Relaxed surfaces of Bi8Cu7S15 (Pm)

Miller indices refer to the conventional cell with roughly a = 6.2 Å, b = 7.8 Å, c = 14.3 Å, beta = 89.7°. A slab's termination, or an adsorbate's site, needn't be the most stable one. Unless it was free, the lattice is the bulk crystal's, which may come from another functional.

A (001) slab (Bi8Cu7S15), relaxed in r2SCAN with the first 16 atoms held:
30
Lattice="6.2022 0 0 0 7.8288 0 0 0 26.7759" pbc="T T F"
Bi 1.43 3.914 10.806
Bi 1.398 0 10.935
S 3.938 0 11.305
S 3.93 3.914 11.322
Cu 4.644 1.953 12.375
Cu 4.644 5.876 12.375
S 0.714 1.992 12.545
S 0.714 5.837 12.545
S 3.82 1.943 14.502
S 3.82 5.885 14.502
Cu 1.558 1.96 14.706
Cu 1.558 5.869 14.706
S 0.742 0 15.653
S 0.841 3.914 15.724
Bi 4.409 0 16.195
Bi 4.517 3.914 16.283
S 5.282 0 7.171
S 5.27 3.914 7.156
Cu 1.195 3.914 7.797
Cu 1.192 0 7.877
S 2.151 1.963 8.324
S 2.151 5.865 8.324
Bi 4.684 1.958 8.839
Bi 4.684 5.871 8.839
Bi 1.445 1.889 18.076
Bi 1.445 5.94 18.076
S 5.173 1.934 18.537
S 5.173 5.894 18.537
Cu 4.264 3.914 19.091
S 2.111 3.914 19.66

A (001) slab with H added as an adsorbate (Bi8Cu7HS15), relaxed in r2SCAN with the first 22 atoms held:
31
Lattice="6.2022 0 0 0 7.8288 0 0 0 26.7759" pbc="T T F"
S 5.282 0 5.921
S 5.27 3.914 5.906
Cu 1.195 3.914 6.547
Cu 1.192 0 6.627
S 2.151 1.963 7.074
S 2.151 5.865 7.074
Bi 4.684 1.958 7.589
Bi 4.684 5.871 7.589
Bi 1.43 3.914 9.556
Bi 1.398 0 9.685
S 3.938 0 10.055
S 3.93 3.914 10.072
Cu 4.644 1.953 11.125
Cu 4.644 5.876 11.125
S 0.714 1.992 11.295
S 0.714 5.837 11.295
S 3.82 1.943 13.252
S 3.82 5.885 13.252
Cu 1.558 1.96 13.456
Cu 1.558 5.869 13.456
S 0.742 0 14.403
S 0.841 3.914 14.474
Bi 4.453 3.885 14.902
Bi 4.462 -0.001 15.021
Bi 1.392 5.512 16.653
Bi 1.51 1.644 17.026
S 5.165 1.884 17.236
S 5.184 5.834 17.301
Cu 4.244 3.862 17.785
H 1.529 0.405 18.39
S 2.12 3.776 18.471

A (001) slab with H added as an adsorbate (Bi8Cu7HS15), relaxed in r2SCAN with the first 22 atoms held:
31
Lattice="6.2022 0 0 0 7.8288 0 0 0 26.7759" pbc="T T F"
S 5.282 0 5.921
S 5.27 3.914 5.906
Cu 1.195 3.914 6.547
Cu 1.192 0 6.627
S 2.151 1.963 7.074
S 2.151 5.865 7.074
Bi 4.684 1.958 7.589
Bi 4.684 5.871 7.589
Bi 1.43 3.914 9.556
Bi 1.398 0 9.685
S 3.938 0 10.055
S 3.93 3.914 10.072
Cu 4.644 1.953 11.125
Cu 4.644 5.876 11.125
S 0.714 1.992 11.295
S 0.714 5.837 11.295
S 3.82 1.943 13.252
S 3.82 5.885 13.252
Cu 1.558 1.96 13.456
Cu 1.558 5.869 13.456
S 0.742 0 14.403
S 0.841 3.914 14.474
Bi 4.487 3.914 14.901
Bi 4.443 0 15.01
Bi 1.426 1.938 16.8
Bi 1.426 5.891 16.8
S 5.151 1.916 17.289
S 5.151 5.913 17.289
H 1.611 0 17.666
Cu 4.247 3.914 17.773
S 2.13 3.914 18.46

A (001) slab (Bi8Cu7S15), relaxed in r2SCAN with the first 22 atoms held:
30
Lattice="6.2022 0 0 0 7.8288 0 0 0 26.7759" pbc="T T F"
S 5.282 0 5.921
S 5.27 3.914 5.906
Cu 1.195 3.914 6.547
Cu 1.192 0 6.627
S 2.151 1.963 7.074
S 2.151 5.865 7.074
Bi 4.684 1.958 7.589
Bi 4.684 5.871 7.589
Bi 1.43 3.914 9.556
Bi 1.398 0 9.685
S 3.938 0 10.055
S 3.93 3.914 10.072
Cu 4.644 1.953 11.125
Cu 4.644 5.876 11.125
S 0.714 1.992 11.295
S 0.714 5.837 11.295
S 3.82 1.943 13.252
S 3.82 5.885 13.252
Cu 1.558 1.96 13.456
Cu 1.558 5.869 13.456
S 0.742 0 14.403
S 0.841 3.914 14.474
Bi 4.475 3.899 14.898
Bi 4.448 0.002 15.021
Bi 1.408 5.65 16.733
Bi 1.503 1.629 16.905
S 5.216 1.849 17.25
S 5.165 5.825 17.293
Cu 4.253 3.818 17.739
S 2.124 3.746 18.399

A (001) slab with S added as an adsorbate (Bi8Cu7S16), relaxed in r2SCAN with the first 22 atoms held:
31
Lattice="6.2022 0 0 0 7.8288 0 0 0 26.7759" pbc="T T F"
S 5.282 0 5.921
S 5.27 3.914 5.906
Cu 1.195 3.914 6.547
Cu 1.192 0 6.627
S 2.151 1.963 7.074
S 2.151 5.865 7.074
Bi 4.684 1.958 7.589
Bi 4.684 5.871 7.589
Bi 1.43 3.914 9.556
Bi 1.398 0 9.685
S 3.938 0 10.055
S 3.93 3.914 10.072
Cu 4.644 1.953 11.125
Cu 4.644 5.876 11.125
S 0.714 1.992 11.295
S 0.714 5.837 11.295
S 3.82 1.943 13.252
S 3.82 5.885 13.252
Cu 1.558 1.96 13.456
Cu 1.558 5.869 13.456
S 0.742 0 14.403
S 0.841 3.914 14.474
Bi 4.447 0 14.982
Bi 4.553 3.913 15.031
Bi 1.431 1.9 17.128
Bi 1.432 5.925 17.128
S 5.036 2.007 17.217
S 5.038 5.813 17.218
Cu 4.082 3.911 17.991
S 1.999 3.913 18.758
S 1.646 7.827 18.82

A (001) slab (Bi8Cu7S15), relaxed in r2SCAN with the first 22 atoms held:
30
Lattice="6.2022 0 0 0 7.8288 0 0 0 26.7759" pbc="T T F"
S 5.282 0 5.921
S 5.27 3.914 5.906
Cu 1.195 3.914 6.547
Cu 1.192 0 6.627
S 2.151 1.963 7.074
S 2.151 5.865 7.074
Bi 4.684 1.958 7.589
Bi 4.684 5.871 7.589
Bi 1.43 3.914 9.556
Bi 1.398 0 9.685
S 3.938 0 10.055
S 3.93 3.914 10.072
Cu 4.644 1.953 11.125
Cu 4.644 5.876 11.125
S 0.714 1.992 11.295
S 0.714 5.837 11.295
S 3.82 1.943 13.252
S 3.82 5.885 13.252
Cu 1.558 1.96 13.456
Cu 1.558 5.869 13.456
S 0.742 0 14.403
S 0.841 3.914 14.474
Bi 4.487 3.913 14.909
Bi 4.44 7.826 15.011
Bi 1.454 1.894 16.804
Bi 1.463 5.923 16.81
S 5.185 1.911 17.275
S 5.195 5.902 17.279
Cu 4.271 3.908 17.736
S 2.135 3.903 18.389

A (001) slab (Bi8Cu7S15), relaxed in HSE06+D4 with the first 22 atoms held:
30
Lattice="6.2022 0 0 0 7.8288 0 0 0 26.7759" pbc="T T F"
S 5.282 0 5.921
S 5.27 3.914 5.906
Cu 1.195 3.914 6.547
Cu 1.192 0 6.627
S 2.151 1.963 7.074
S 2.151 5.865 7.074
Bi 4.684 1.958 7.589
Bi 4.684 5.871 7.589
Bi 1.43 3.914 9.556
Bi 1.398 0 9.685
S 3.938 0 10.055
S 3.93 3.914 10.072
Cu 4.644 1.953 11.125
Cu 4.644 5.876 11.125
S 0.714 1.992 11.295
S 0.714 5.837 11.295
S 3.82 1.943 13.252
S 3.82 5.885 13.252
Cu 1.558 1.96 13.456
Cu 1.558 5.869 13.456
S 0.742 0 14.403
S 0.841 3.914 14.474
Bi 4.492 3.914 14.841
Bi 4.455 0 14.971
Bi 1.475 1.924 16.684
Bi 1.475 5.904 16.684
S 5.233 1.917 17.156
S 5.233 5.912 17.156
Cu 4.292 3.914 17.695
S 2.105 3.914 18.267

A (001) slab with H added as an adsorbate (Bi8Cu7HS15), relaxed in HSE06+D4 with the first 22 atoms held:
31
Lattice="6.2022 0 0 0 7.8288 0 0 0 26.7759" pbc="T T F"
S 5.282 0 5.921
S 5.27 3.914 5.906
Cu 1.195 3.914 6.547
Cu 1.192 0 6.627
S 2.151 1.963 7.074
S 2.151 5.865 7.074
Bi 4.684 1.958 7.589
Bi 4.684 5.871 7.589
Bi 1.43 3.914 9.556
Bi 1.398 0 9.685
S 3.938 0 10.055
S 3.93 3.914 10.072
Cu 4.644 1.953 11.125
Cu 4.644 5.876 11.125
S 0.714 1.992 11.295
S 0.714 5.837 11.295
S 3.82 1.943 13.252
S 3.82 5.885 13.252
Cu 1.558 1.96 13.456
Cu 1.558 5.869 13.456
S 0.742 0 14.403
S 0.841 3.914 14.474
Bi 4.476 3.885 14.855
Bi 4.469 7.823 14.974
Bi 1.405 5.484 16.621
Bi 1.526 1.631 16.826
S 5.222 1.902 17.086
S 5.208 5.844 17.196
Cu 4.262 3.862 17.767
H 1.515 0.256 18.065
S 2.097 3.72 18.377

A (001) slab with S added as an adsorbate (Bi8Cu7S16), relaxed in HSE06+D4 with the first 22 atoms held:
31
Lattice="6.2022 0 0 0 7.8288 0 0 0 26.7759" pbc="T T F"
S 5.282 0 5.921
S 5.27 3.914 5.906
Cu 1.195 3.914 6.547
Cu 1.192 0 6.627
S 2.151 1.963 7.074
S 2.151 5.865 7.074
Bi 4.684 1.958 7.589
Bi 4.684 5.871 7.589
Bi 1.43 3.914 9.556
Bi 1.398 0 9.685
S 3.938 0 10.055
S 3.93 3.914 10.072
Cu 4.644 1.953 11.125
Cu 4.644 5.876 11.125
S 0.714 1.992 11.295
S 0.714 5.837 11.295
S 3.82 1.943 13.252
S 3.82 5.885 13.252
Cu 1.558 1.96 13.456
Cu 1.558 5.869 13.456
S 0.742 0 14.403
S 0.841 3.914 14.474
Bi 4.471 0 14.947
Bi 4.574 3.915 14.96
Bi 1.436 1.916 16.961
Bi 1.44 5.927 16.962
S 5.058 2.007 17.091
S 5.062 5.831 17.089
Cu 4.088 3.922 17.906
S 1.689 0.008 18.625
S 1.953 3.923 18.588
